Relaxed point defects in Al4Sb2Te2Se (Cmc21)

Each is one defect in a periodic cell, named by the atoms that it adds and removes. Nearby atoms may have rearranged, and its site needn't be the most stable one. Unless it was free, the lattice is the bulk crystal's, which may come from another functional.

Mg in place of one Al atom (Al23MgSb12Se6Te12, charge +1), loosely relaxed in r2SCAN+rVV10:
54
Lattice="0 7.3706 -7.0088 -10.4398 3.6853 0 0 7.3706 14.0175" pbc="T T T"
Al -1.876 6.141 -4.456
Al -8.542 9.842 -4.445
Al -4.069 10.105 -4.392
Te -2.006 8.668 -3.518
Se -10.423 8.808 -3.529
Sb -6.272 8.806 -3.506
Al -8.485 4.967 -0.895
Al -4.1 5.127 -0.92
Al -1.911 8.547 -0.771
Al -6.32 8.769 -0.826
Al -8.628 12.335 -0.763
Se -0.01 2.491 -0.205
Te -8.638 9.788 -0.071
Se -0.073 9.831 -0.087
Sb -4.11 2.617 -0.02
Sb -6.352 6.242 -0.001
Sb -4.087 9.883 0.032
Te -1.97 6.116 0.059
Mg -10.396 6.609 2.356
Al -8.678 9.879 2.625
Al -6.246 6.316 2.66
Al -4.135 9.703 2.709
Al -6.323 13.441 2.723
Te -8.683 12.427 3.407
Te -8.379 4.971 3.516
Te -2.316 7.805 3.455
Sb -6.458 8.771 3.537
Se -10.407 16.187 3.549
Se 0 5.056 3.58
Sb -4.049 12.247 3.558
Sb -3.979 5.333 3.664
Al -2.01 8.492 6.085
Al -8.662 12.335 6.081
Al -6.365 8.735 6.198
Al -4.218 12.368 6.203
Al -6.3 16.087 6.174
Al -4.195 5.062 6.333
Se -0.165 9.779 6.753
Te -1.914 13.508 6.907
Te -8.596 17.191 6.919
Te -8.627 9.833 6.979
Sb -4.113 9.849 7.025
Sb -6.455 13.577 7.002
Te -1.9 6.05 7.095
Sb -6.443 6.225 7.078
Al -8.556 9.926 9.646
Al -6.235 13.619 9.648
Al -1.881 6.205 9.742
Al -4.191 9.807 9.673
Sb -6.385 8.616 10.532
Te -1.891 8.763 10.468
Sb -4.074 12.337 10.459
Te -8.497 12.484 10.462
Al -1.985 8.66 13.125

Mg in place of one Al atom (Al23MgSb12Se6Te12, charge +3), loosely relaxed in r2SCAN+rVV10:
54
Lattice="0 7.3706 -7.0088 -10.4398 3.6853 0 0 7.3706 14.0175" pbc="T T T"
Al -1.841 6.124 -4.465
Al -8.557 9.83 -4.459
Al -4.077 10.076 -4.393
Te -1.998 8.664 -3.522
Se -10.414 8.785 -3.505
Sb -6.284 8.799 -3.519
Al -8.49 4.967 -0.901
Al -4.089 5.101 -0.919
Al -6.365 8.742 -0.852
Al -1.881 8.603 -0.814
Al -8.646 12.348 -0.785
Se -0.012 2.499 -0.182
Te -8.696 9.794 -0.078
Se -0.069 9.883 -0.081
Sb -4.088 2.591 -0.018
Sb -6.342 6.227 -0.001
Sb -4.125 9.855 0.034
Te -2.02 6.208 0.22
Mg -10.411 6.652 2.375
Al -8.662 9.996 2.59
Al -6.29 6.303 2.659
Al -4.137 9.684 2.686
Al -6.27 13.464 2.723
Te -2.354 7.725 3.439
Te -8.673 12.518 3.391
Te -8.418 4.965 3.51
Sb -6.493 8.771 3.533
Sb -4.024 12.218 3.548
Se -10.376 8.817 3.646
Se -10.35 16.137 3.559
Sb -4.044 5.288 3.683
Al -2.022 8.438 6.102
Al -8.684 12.382 6.059
Al -6.421 8.72 6.185
Al -4.222 12.357 6.194
Al -6.306 16.104 6.163
Al -4.192 5.039 6.349
Se -0.221 9.816 6.68
Te -1.907 13.473 6.904
Te -8.607 17.188 6.904
Sb -4.147 9.815 7.009
Te -8.637 9.889 6.987
Sb -6.452 13.575 6.993
Te -1.885 6.01 7.113
Sb -6.442 6.209 7.082
Al -6.22 13.608 9.643
Al -4.123 9.808 9.669
Al -8.531 9.943 9.667
Al -1.818 6.165 9.772
Sb -6.338 8.64 10.519
Te -1.851 8.725 10.467
Sb -4.043 12.344 10.46
Te -8.499 12.504 10.455
Al -1.961 8.633 13.133

Mg in place of one Al atom (Al23MgSb12Se6Te12, atomic moments summing to 0.5 μB), relaxed in r2SCAN+rVV10:
54
Lattice="0 7.3706 -7.0088 -10.4398 3.6853 0 0 7.3706 14.0175" pbc="T T T"
Al -1.915 6.144 -4.434
Al -8.573 9.821 -4.421
Al -4.204 10.038 -4.338
Se -0.025 5.102 -3.532
Sb -6.356 8.701 -3.473
Te -2.055 8.652 -3.511
Al -8.492 4.958 -0.873
Al -4.105 5.117 -0.88
Al -1.925 8.55 -0.764
Al -6.308 8.759 -0.795
Al -8.617 12.34 -0.78
Se -0.026 2.475 -0.182
Te -8.625 9.797 -0.056
Se -0.067 9.838 -0.128
Sb -4.136 2.598 0.008
Sb -6.36 6.231 0.026
Sb -4.078 9.915 0.038
Te -1.981 6.136 0.102
Mg -10.421 6.591 2.389
Al -8.611 9.841 2.644
Al -6.133 6.217 2.694
Al -4.079 9.794 2.722
Al -6.332 13.461 2.684
Te -8.653 12.403 3.414
Te -8.369 4.959 3.504
Sb -3.837 5.201 3.525
Te -2.164 8.161 3.473
Sb -6.375 8.719 3.51
Se -0.027 12.473 3.495
Se -10.414 8.75 3.564
Sb -4.078 12.322 3.551
Al -1.954 8.63 6.062
Al -8.644 12.334 6.09
Al -4.178 5.044 6.163
Al -6.336 8.721 6.169
Al -4.225 12.385 6.196
Al -6.31 16.083 6.162
Se -0.083 9.784 6.904
Te -1.923 13.504 6.923
Te -8.602 17.179 6.931
Te -1.943 6.145 7.035
Sb -6.408 6.206 7.033
Te -8.609 9.817 6.956
Sb -4.111 9.878 7.033
Sb -6.452 13.577 7.012
Al -8.6 9.898 9.627
Al -1.913 6.225 9.677
Al -4.217 9.815 9.677
Al -6.289 13.559 9.665
Sb -6.421 8.621 10.517
Te -1.925 8.765 10.486
Sb -4.103 12.327 10.492
Te -8.548 12.437 10.477
Al -2.011 8.656 13.145

Mg in place of one Al atom (Al23MgSb12Se6Te12, charge +2, atomic moments summing to 0.6 μB), relaxed in r2SCAN+rVV10:
54
Lattice="0 7.3706 -7.0088 -10.4398 3.6853 0 0 7.3706 14.0175" pbc="T T T"
Al -1.865 6.128 -4.471
Al -8.554 9.839 -4.451
Al -4.081 10.091 -4.396
Te -2.008 8.664 -3.529
Se -10.427 8.809 -3.507
Sb -6.283 8.804 -3.512
Al -8.488 4.964 -0.902
Al -4.099 5.103 -0.93
Al -1.89 8.6 -0.81
Al -6.343 8.755 -0.84
Al -8.626 12.34 -0.772
Se -0.011 2.499 -0.201
Te -8.669 9.788 -0.069
Se -0.061 9.859 -0.087
Sb -4.098 2.6 -0.021
Sb -6.345 6.232 -0.003
Sb -4.108 9.868 0.035
Te -2.021 6.193 0.173
Mg -10.406 6.619 2.356
Al -8.657 9.937 2.611
Al -6.265 6.308 2.658
Al -4.139 9.701 2.7
Al -6.306 13.452 2.728
Te -2.336 7.764 3.443
Te -8.685 12.467 3.402
Te -8.398 4.971 3.514
Sb -6.468 8.766 3.541
Se -10.412 8.776 3.6
Sb -4.04 12.24 3.553
Se -10.392 16.167 3.55
Sb -4.012 5.31 3.681
Al -2.001 8.471 6.101
Al -8.657 12.345 6.076
Al -6.375 8.729 6.201
Al -4.214 12.363 6.198
Al -6.305 16.09 6.172
Al -4.188 5.056 6.349
Se -0.171 9.787 6.735
Te -1.903 13.492 6.898
Te -8.603 17.188 6.914
Te -8.627 9.845 6.979
Sb -4.115 9.837 7.018
Sb -6.448 13.574 7.001
Te -1.887 6.033 7.098
Sb -6.439 6.217 7.084
Al -6.233 13.614 9.647
Al -4.171 9.8 9.673
Al -8.551 9.925 9.652
Al -1.861 6.192 9.75
Sb -6.373 8.626 10.531
Te -1.875 8.751 10.462
Sb -4.062 12.338 10.453
Te -8.498 12.488 10.457
Al -1.973 8.646 13.12

Mg in place of one Al atom (Al47MgSb24Se12Te24, charge -1), relaxed in r2SCAN+rVV10:
108
Lattice="0 0 -14.0175 10.4398 11.0559 0 10.4398 -11.0559 0" pbc="T T T"
Sb 6.396 -1.229 -13.98
Sb 14.514 -1.249 -13.982
Sb 4.084 2.432 -13.98
Sb 16.847 2.438 -13.989
Sb 6.422 6.11 -13.973
Sb 14.51 6.121 -13.982
Al 8.595 -4.883 -11.384
Al 12.349 -4.903 -11.382
Al 1.885 -1.209 -11.386
Al 19.03 -1.22 -11.377
Mg 8.741 2.469 -11.397
Al 6.271 -1.251 -11.31
Al 14.614 -1.267 -11.32
Al 4.195 2.374 -11.31
Al 12.363 2.403 -11.334
Al 16.787 2.411 -11.327
Al 6.34 6.082 -11.3
Al 14.608 6.075 -11.321
Te 8.567 -2.357 -10.568
Te 12.334 -2.373 -10.568
Te 1.891 1.32 -10.571
Te 19.05 1.314 -10.558
Te 12.348 4.966 -10.559
Sb 6.413 -6.127 -10.484
Sb 14.532 -6.146 -10.495
Se 10.464 -6.022 -10.545
Sb 4.063 -2.466 -10.49
Sb 16.827 -2.441 -10.49
Sb 6.403 1.24 -10.485
Sb 14.593 1.243 -10.479
Te 8.618 5.115 -10.518
Se 10.464 8.708 -10.54
Se 10.642 1.209 -10.432
Al 8.587 -2.473 -7.895
Al 12.323 -2.477 -7.892
Al 1.887 1.212 -7.897
Al 19.035 1.208 -7.883
Al 6.281 1.268 -7.858
Al 8.601 4.928 -7.9
Al 12.329 4.881 -7.886
Al 6.301 -6.104 -7.825
Al 14.628 -6.101 -7.84
Al 4.185 -2.422 -7.834
Al 16.731 -2.417 -7.833
Al 14.623 1.269 -7.826
Te 8.574 -5.004 -7.06
Te 12.351 -5.007 -7.062
Te 1.909 -1.32 -7.065
Te 19.01 -1.322 -7.058
Te 8.554 2.387 -7.071
Te 12.342 2.353 -7.06
Se 10.461 -8.721 -7.024
Se 10.455 -1.364 -7.019
Sb 6.401 -1.244 -6.984
Sb 14.511 -1.245 -6.977
Sb 4.067 2.442 -6.986
Sb 16.846 2.437 -6.974
Se 10.483 6.001 -6.983
Sb 6.401 6.132 -6.974
Sb 14.517 6.117 -6.978
Al 8.584 -4.892 -4.384
Al 12.332 -4.9 -4.384
Al 1.889 -1.214 -4.388
Al 19.021 -1.215 -4.381
Al 8.581 2.477 -4.398
Al 12.33 2.469 -4.392
Al 6.287 -1.277 -4.333
Al 14.618 -1.275 -4.319
Al 4.174 2.409 -4.335
Al 16.735 2.406 -4.316
Al 6.292 6.093 -4.324
Al 14.613 6.088 -4.32
Te 12.341 -2.371 -3.551
Te 1.9 1.313 -3.557
Se 10.458 1.337 -3.567
Te 19.014 1.315 -3.553
Te 8.572 5.012 -3.576
Sb 6.401 -6.131 -3.472
Sb 14.512 -6.135 -3.463
Se 10.456 -6.022 -3.538
Sb 4.07 -2.453 -3.473
Te 8.563 -2.367 -3.548
Sb 16.836 -2.449 -3.466
Sb 6.388 1.234 -3.495
Sb 14.512 1.238 -3.464
Te 12.345 4.988 -3.54
Se 10.457 8.72 -3.534
Al 8.576 -2.47 -0.868
Al 12.324 -2.482 -0.87
Al 1.901 1.209 -0.876
Al 19.03 1.203 -0.876
Al 8.59 4.847 -0.898
Al 12.324 4.872 -0.86
Al 6.295 -6.1 -0.811
Al 14.631 -6.106 -0.8
Al 4.187 -2.416 -0.811
Al 16.736 -2.433 -0.803
Al 6.321 1.29 -0.836
Al 14.613 1.27 -0.804
Te 8.605 2.337 -0.173
Se 10.462 -8.725 -0.032
Te 8.571 -5.004 -0.047
Te 12.348 -5.01 -0.046
Se 10.455 -1.354 -0.023
Te 1.905 -1.323 -0.049
Te 19.011 -1.321 -0.041
Te 12.348 2.352 -0.022
Se 10.448 6.008 -0.045
